Relaxed surfaces of Al5BO5 (P3)

Miller indices refer to the conventional cell with roughly a = 5.5 Å, c = 5.0 Å. A slab's termination, or an adsorbate's site, needn't be the most stable one. Unless it was free, the lattice is the bulk crystal's, which may come from another functional.

A (10-11) slab (30 Al, 6 B and 30 O atoms), relaxed in r2SCAN with the first 24 atoms held:
66
Lattice="7.5547 0 0 3.5738 10.2202 0 0 0 24.4368" pbc="T T F"
Al 2.151 4.726 10.466
Al 7.715 9.836 10.466
O 5.014 3.104 10.807
O 3.024 8.215 10.807
Al 5.125 4.939 10.936
Al 10.689 10.049 10.936
O 5.453 0.471 11.406
O 3.463 5.581 11.406
O 1.445 3.506 11.616
O 7.009 8.616 11.616
Al 2.109 1.812 11.665
Al 7.673 6.922 11.665
Al 5.227 2.036 12.205
Al 3.236 7.146 12.205
B 0.916 0.357 12.266
B 6.481 5.467 12.266
O 3.556 1.888 12.777
Al 7.704 4.008 12.791
O 9.12 6.998 12.777
Al 5.714 9.118 12.791
O 6.531 2.544 13.484
O 4.54 7.654 13.484
Al 7.715 1.008 13.971
Al 5.725 6.118 13.971
Al 3.686 9.012 7.164
O 5.991 6.987 7.393
O 7.892 5.013 7.562
O 5.311 9.699 7.595
O 1.24 2.236 7.699
Al 1.601 3.896 7.718
Al 6.633 8.589 7.659
Al 5.845 0.248 8.108
O 5.103 1.751 8.162
Al 4.546 6.047 8.213
O 3.517 7.525 8.15
Al 7.256 6.194 8.577
Al 1.476 0.902 8.681
B 3.251 4.475 8.698
B 8.254 8.824 8.735
O 7.402 0.319 9.234
Al 4.2 2.751 9.178
Al 9.725 7.562 9.334
O 5.785 5.792 9.501
O 2.855 1.185 10.013
O 8.597 6.256 10.139
O 8.76 4.464 14.246
O 6.777 9.649 14.188
Al 3.129 1.21 14.367
Al 8.635 6.284 14.393
O 1.497 1.725 14.884
O 7.032 7 14.948
O 5.157 4.964 15.223
O 10.251 10.193 15.201
Al 5.913 3.294 15.308
Al 3.597 8.52 15.357
Al 1.359 3.301 15.624
Al 6.653 8.612 15.606
B 2.569 6.753 15.828
B 4.208 2.248 15.851
Al 3.628 5.064 16.03
O 5.07 8.77 16.168
Al 5.22 0.49 16.256
O 3.073 3.387 16.308
O 7.342 3.363 16.26
O 8.04 9.07 16.678
Al 8.924 7.596 17.13

A (20-21) slab (25 Al, 5 B and 25 O atoms), relaxed in r2SCAN with the first 22 atoms held:
55
Lattice="5.4841 0 0 2.742 11.426 0 0 0 24.3619" pbc="T T F"
B 2.742 5.818 10.24
O 1.541 2.917 10.271
Al 4.546 6.56 10.553
Al 5.484 3.502 10.922
O 2.742 0.475 11.28
Al 4.561 0.494 11.325
Al 2.742 8.751 11.581
O 5.484 5.227 11.71
O 4.411 7.98 11.694
O 5.016 2.145 11.961
Al 1.861 5.896 12.006
O 7.025 7.643 12.431
B 2.742 10.544 12.4
Al 4.546 11.286 12.712
Al 5.484 8.228 13.082
O 2.742 5.201 13.439
Al 4.561 5.22 13.485
Al 5.484 2.051 13.74
O 1.669 1.28 13.853
O 5.484 9.952 13.87
O 5.016 6.871 14.121
Al 7.345 10.621 14.166
O 5.409 2.965 6.816
Al 1.527 2.65 7.185
O 2.756 7.248 7.528
O 7.178 10.016 7.459
Al 5.654 10.697 7.53
O 2.681 3.887 7.688
Al 4.076 2.651 7.821
B 2.586 1.132 7.926
Al 4.23 7.837 8.046
O 4.372 9.573 8.027
Al 2.791 10.208 8.743
Al 1.856 7.168 9.03
O 5.493 7.156 9.061
Al 2.733 4.065 9.481
O 4.373 3.271 9.555
O 0.126 0.298 9.751
Al 1.777 1.144 9.819
O 2.412 8.801 9.801
O 4.301 0.963 14.599
B 5.592 3.899 14.563
Al 1.943 4.503 14.918
Al 2.716 1.432 15.265
O 2.853 3.173 15.837
Al 5.667 6.508 15.832
O 2.445 9.95 15.76
Al 4.319 10.066 15.816
O 1.928 6.026 16.008
Al 4.446 3.892 16.111
O 2.168 0.174 16.292
B 4.972 8.31 16.714
O 4.41 5.493 16.859
Al 3.293 6.913 16.88
Al 6.909 8.982 16.886

A (0001) slab (10 Al, 2 B and 10 O atoms), relaxed in r2SCAN with the first 11 atoms held:
22
Lattice="5.4841 0 0 -2.742 4.7493 0 0 0 22.4893" pbc="T T F"
O 2.274 0.074 9.53
O 4.283 1.932 9.53
O 1.669 2.743 9.53
Al 0 3.166 10.185
Al 2.742 1.583 10.333
O 2.742 1.583 12.229
B 0 3.166 12.156
O 0 0 12.925
Al -0.881 1.592 12.961
Al 1.804 3.191 12.961
Al -0.923 4.716 12.961
B 0 3.166 7.106
O 2.742 1.583 7.291
O 0 0 7.697
Al 1.803 0.11 7.737
Al 4.487 1.507 7.737
Al 1.936 3.132 7.737
O 2.275 0.068 14.736
O 4.288 1.936 14.736
O 1.663 2.745 14.736
Al 0 3.166 15.232
Al 2.742 1.583 15.662

A (11-22) slab (30 Al, 6 B and 30 O atoms), relaxed in r2SCAN with the first 27 atoms held:
66
Lattice="7.5547 0 0 0 9.4987 0 0 0 25.9558" pbc="T T F"
Al 2.779 3.191 10.743
Al 2.821 6.341 10.703
Al 2.79 9.465 10.732
B 0.916 3.166 11.399
O 0.967 6.332 11.452
O 4.335 0.074 11.701
Al 5.125 7.916 11.854
O 1.445 0 11.957
Al 5.227 1.583 11.962
O 3.896 2.743 12.117
O 3.803 6.682 12.205
Al 0.83 1.592 12.589
Al 0.8 4.716 12.618
Al 0.789 7.94 12.628
O 6.531 1.583 13.338
B 6.481 7.916 13.285
O 2.344 4.824 13.587
Al 3.134 3.166 13.74
O 7.009 4.749 13.843
Al 3.236 6.332 13.848
O 1.905 7.492 14.003
O 1.812 1.932 14.091
Al 6.353 3.191 14.514
Al 6.395 6.341 14.475
Al 6.364 9.465 14.504
B 4.49 3.166 15.171
O 4.54 6.332 15.224
Al 5.235 2.33 6.283
O 1.158 0.223 7.5
Al 7.061 0.941 7.487
B 3.817 2.938 7.539
Al 2.006 1.867 8.101
Al 1.466 8.123 8.287
O 5.748 0.026 8.369
O 0.265 2.325 8.406
O 0.146 7.056 8.481
Al 4.616 4.728 8.684
Al 5.015 7.88 8.83
Al 4.69 1.459 8.897
B 3.058 7.927 9.417
O 6.336 4.69 9.474
O 2.975 1.53 9.744
Al 7.149 3.109 9.92
Al 7.181 6.242 9.925
O 3.448 4.742 10.102
O 5.713 2.012 10.276
O 5.867 7.349 10.321
O 0.282 0.07 15.44
Al 1.002 7.922 15.551
O 4.988 9.439 15.615
Al 1.218 1.511 15.712
O 7.434 6.588 15.927
O 7.489 2.729 15.96
Al 4.249 1.401 16.386
Al 4.284 4.883 16.409
Al 4.494 7.976 16.585
O 2.522 0.717 16.688
B 2.543 8.721 16.875
Al 6.058 3.045 17.046
O 3.04 5.653 17.283
O 5.888 4.753 17.395
Al 6.802 6.297 17.653
O 5.572 7.455 17.749
O 5.249 1.753 17.772
Al 2.082 6.894 17.916
O 0.636 6.41 18.638

A (10-12) slab (25 Al, 5 B and 25 O atoms), relaxed in r2SCAN with the first 22 atoms held:
55
Lattice="5.4841 0 0 0 10.827 0 0 0 25.3146" pbc="T T F"
O 4.283 6.346 10.625
Al 0 7.743 10.607
Al 4.546 2.436 10.751
O 0 0.674 10.881
Al 1.861 1.033 11.519
O 2.274 4.716 11.517
Al 2.742 6.425 11.497
B 0 8.689 12.337
O 2.742 10.446 12.251
Al 4.561 10.435 12.299
O 4.411 2.891 12.515
O 1.541 2.179 12.904
Al 2.742 3.576 12.886
Al 1.804 9.096 13.031
O 2.742 7.335 13.16
O 5.016 0.549 13.796
Al 0 2.258 13.776
Al 4.603 7.694 13.798
O 0 6.28 14.53
B 2.742 4.522 14.616
Al 1.819 6.268 14.578
O 1.669 9.551 14.795
Al 1.409 9.109 7.036
O 2.741 7.998 7.621
Al 4.531 8.083 7.661
B 0.002 6.292 7.868
O 4.322 0.252 8.005
O 1.544 10.471 8.28
Al 1.934 6.555 8.477
Al 2.835 0.814 8.59
O 2.723 4.978 8.861
Al 4.483 5.134 9.23
Al 5.474 10.577 9.164
O 5.046 8.844 9.255
Al 1.803 3.846 9.954
O 5.459 3.785 9.964
B 2.704 2.073 10.057
O 1.66 7.094 10.231
Al 4.684 4.82 15.193
O 4.296 8.795 15.18
Al 5.449 10.219 15.165
O 0.128 3.236 15.266
Al 1.79 3.293 16.061
O 2.272 7.148 16.116
Al 2.762 8.885 16.066
Al 2.795 5.583 16.75
B 5.298 0.385 16.94
O 2.525 1.956 17.02
O 4.517 5.437 16.964
Al 1.722 0.365 17.44
O 1.575 4.54 17.461
O 2.693 9.795 17.497
Al 4.244 1.916 17.586
Al 5.475 4.707 18.287
O 4.697 3.229 18.559
